Relaxed structures from a DFT study of the gas-phase reaction Hf(CH3O)(MeCp)2(CH3) + SiH3NHSiH3 → Hf(N(SiH3)2)(MeCp)2(CH3) + CH3OH; second reactant: a molecular model of an imide bridge, surface modeled: silicon nitride

They can include metastable forms and fragments. Learned potentials proposed many of the starting structures.

A free molecule (13 C, 23 H, 1 Hf, 1 N and 2 Si atoms, singlet), relaxed in ωB97X-D3(BJ):
40
pbc="F F F"
Hf 0.323 0.461 -0.205
C -0.786 2.216 0.695
H -0.808 2.181 1.797
H -0.296 3.166 0.416
H -1.83 2.287 0.347
C 0.953 -0.072 3.233
H 1.659 -0.053 4.079
H 0.475 -1.061 3.208
H 0.172 0.677 3.428
C 1.664 0.212 1.941
C 2.169 -0.748 1.026
H 2.113 -1.829 1.15
C 2.764 -0.07 -0.066
H 3.241 -0.538 -0.926
C 2.642 1.323 0.174
H 3.003 2.124 -0.47
C 1.965 1.492 1.408
H 1.709 2.444 1.87
C -1.801 -1.448 -2.426
H -1.297 -2.402 -2.218
H -2.628 -1.329 -1.712
H -2.235 -1.516 -3.437
C -0.844 -0.295 -2.358
C 0.564 -0.352 -2.552
H 1.14 -1.26 -2.736
C 1.071 0.978 -2.546
H 2.11 1.266 -2.7
C -0.004 1.85 -2.281
H 0.053 2.933 -2.181
C -1.184 1.062 -2.156
H -2.185 1.438 -1.95
Si -0.506 -2.658 0.546
H 0.096 -3.157 1.818
H -1.663 -3.542 0.234
H 0.521 -2.881 -0.515
N -0.941 -1.01 0.605
Si -2.475 -0.563 1.22
H -2.393 0.269 2.45
H -3.246 -1.792 1.568
H -3.282 0.199 0.224

The reactants' complex (14 C, 27 H, 1 Hf, 1 N, 1 O and 2 Si atoms, singlet), relaxed in ωB97X-D3(BJ):
46
pbc="F F F"
Hf 0.358 0.726 -0.381
C -0.624 2.738 -0.076
H 0.026 3.62 -0.2
H -1.028 2.779 0.951
H -1.479 2.862 -0.764
C 0.696 3.222 -2.977
H -0.243 3.715 -2.691
H 0.863 3.405 -4.051
H 1.517 3.702 -2.423
C 0.642 1.746 -2.708
C -0.518 0.92 -2.749
H -1.538 1.276 -2.895
C -0.121 -0.425 -2.567
H -0.78 -1.292 -2.523
C 1.28 -0.445 -2.371
H 1.887 -1.333 -2.201
C 1.749 0.897 -2.469
H 2.788 1.219 -2.392
C -0.153 0.511 3.104
H -0.63 1.497 3.2
H -0.935 -0.212 2.831
H 0.246 0.228 4.092
C 0.941 0.544 2.075
C 1.599 1.702 1.588
H 1.38 2.725 1.889
C 2.58 1.305 0.644
H 3.247 1.971 0.097
C 2.536 -0.108 0.545
H 3.167 -0.729 -0.089
C 1.524 -0.575 1.421
H 1.231 -1.615 1.564
C -2.602 -0.293 -0.253
H -3.174 -1.069 0.289
H -3.09 0.681 -0.073
H -2.676 -0.518 -1.333
O -1.27 -0.273 0.19
Si -1.236 -3.597 2.908
H -0.203 -3.106 3.865
H -2.562 -3.269 3.5
H -1.106 -5.071 2.781
N -1.051 -2.908 1.347
H -1.158 -1.898 1.251
Si -0.622 -3.64 -0.143
H -1.625 -3.365 -1.21
H -0.519 -5.107 0.061
H 0.688 -3.141 -0.656
